Relaxed surfaces of CLiTi2O2 (P-3m1)

Miller indices refer to the conventional cell with roughly a = 3.0 Å, c = 7.2 Å. A slab's termination, or an adsorbate's site, needn't be the most stable one. Unless it was free, the lattice is the bulk crystal's, which may come from another functional.

A (0001) slab (4 C, 4 Li, 8 O and 8 Ti atoms), relaxed in r2SCAN:
24
Lattice="2.9752 0 0 0 5.1532 0 0 0 29.45" pbc="T T F"
Li 0 0.029 7.755
O 1.488 4.356 8.593
O 0 1.665 8.692
Ti 1.488 0.885 9.843
Ti 0 3.406 9.782
C 1.488 2.588 11.032
C 0 5.142 11.043
Ti 0 1.719 12.263
Ti 1.488 4.291 12.258
O 1.488 0.861 13.436
O 0 3.438 13.429
Li 0 0.005 14.722
Li 1.488 2.571 14.728
O 0 1.716 16.014
O 1.488 4.292 16.021
Ti 1.488 0.857 17.187
Ti 0 3.439 17.192
C 1.488 2.588 18.407
C 0 5.142 18.418
Ti 0 1.692 19.607
Ti 1.488 4.324 19.668
O 1.488 0.911 20.758
O 0 3.374 20.857
Li 1.488 2.548 21.695

A (0001) slab (2 C, 2 Li, 4 O and 4 Ti atoms), relaxed in r2SCAN with the first 4 atoms held:
12
Lattice="2.9752 0 0 -1.4876 2.5766 0 0 0 28.1577" pbc="T T F"
Ti 0 1.718 12.26
O 1.488 0.859 13.433
Li 0 0 14.725
O 0 1.718 16.017
Li 0 0 7.661
O 0 1.718 8.527
Ti 1.488 0.859 9.856
C 0 0 11.035
Ti 1.488 0.859 17.184
C 0 0 18.396
Ti 0 1.718 19.721
O 1.488 0.859 20.651

A (01-12) slab (5 C, 5 Li, 10 O and 10 Ti atoms), relaxed in r2SCAN:
30
Lattice="2.9752 0 0 0 8.997 0 0 0 23.2207" pbc="T T F"
C 1.488 7.49 7.341
O 1.488 1.424 7.421
O 1.488 4.669 7.373
Li 0 3.136 7.461
Ti 0 6.001 7.534
Ti 0 8.989 7.477
O 0 6.04 9.44
C 0 0.003 9.484
Ti 1.488 1.504 9.499
O 0 2.973 9.522
Li 1.488 4.464 9.526
Ti 1.488 7.543 9.543
Ti 0 0 11.605
C 1.488 1.476 11.61
Ti 0 2.952 11.615
O 1.488 4.448 11.641
Li 0 5.974 11.61
O 1.488 7.5 11.579
Ti 1.488 1.447 13.722
C 0 2.948 13.737
Ti 1.488 4.406 13.677
Li 1.488 7.485 13.694
O 0 8.975 13.699
O 0 5.909 13.78
Ti 0 2.96 15.744
Ti 0 5.947 15.686
O 1.488 1.527 15.8
O 1.488 7.28 15.848
Li 0 8.813 15.76
C 1.488 4.458 15.88

A (01-13) slab (12 C, 12 Li, 24 O and 24 Ti atoms), relaxed in r2SCAN:
72
Lattice="5.9504 0 0 -1.4876 10.6837 0 0 0 25.3719" pbc="T T F"
Li 0 2.179 7.497
O 1.43 0.914 7.684
O 4.521 0.911 7.676
Ti 4.463 10.204 8.047
Ti 1.49 10.273 8.028
C 0.007 8.74 8.207
C 2.969 8.743 8.211
Ti 1.485 7.344 8.703
Ti 4.465 7.332 8.716
O -0.002 5.999 8.814
O 2.978 5.999 8.825
Li 4.431 4.549 9.236
Li 1.519 4.553 9.237
O 0.002 2.919 9.374
O 2.972 2.935 9.51
Ti 1.514 1.48 9.689
Ti 4.44 1.475 9.687
C 2.975 0.002 9.992
C -1.487 10.68 10.001
Ti 0.009 9.263 10.35
Ti 2.966 9.261 10.349
O 1.488 7.774 10.562
O 4.463 7.766 10.574
Li -0.006 6.24 10.972
Li 2.98 6.25 10.975
O 1.484 4.778 11.266
O 4.466 4.775 11.256
Ti -0.004 3.326 11.499
Ti 2.979 3.333 11.512
C 1.483 1.878 11.789
C 4.469 1.877 11.782
Ti 0 0.418 12.067
Ti 2.977 0.41 12.054
O -0.003 9.639 12.356
O 2.981 9.64 12.353
Li 1.483 8.136 12.695
Li 4.468 8.14 12.677
O 0.003 6.638 13.016
O 2.97 6.636 13.019
Ti 1.487 5.174 13.305
Ti 4.462 5.182 13.318
C 0.005 3.714 13.583
C 2.969 3.715 13.59
Ti 1.491 2.267 13.873
Ti 4.459 2.26 13.86
O 0.003 0.815 14.106
O 2.972 0.818 14.116
Li 0.006 10.036 14.4
Li 2.97 10.026 14.397
O 1.487 8.51 14.798
O 4.463 8.503 14.809
Ti -0.009 7.013 15.022
Ti 2.984 7.015 15.023
C 1.487 5.597 15.371
C 4.463 5.591 15.38
Ti -0.027 4.113 15.683
Ti 2.998 4.118 15.685
O 4.466 2.657 15.861
O 1.486 2.673 15.997
Li -0.031 1.04 16.135
Li 3.007 1.043 16.136
O 2.972 10.277 16.547
O 0.002 10.277 16.558
Ti 1.486 8.945 16.656
Ti 4.466 8.933 16.669
C -0.007 7.536 17.165
C 2.982 7.534 17.161
Ti 4.46 6.004 17.344
Ti 1.487 6.072 17.324
O 0.058 4.679 17.688
O 2.917 4.681 17.696
Li 1.487 3.413 17.874
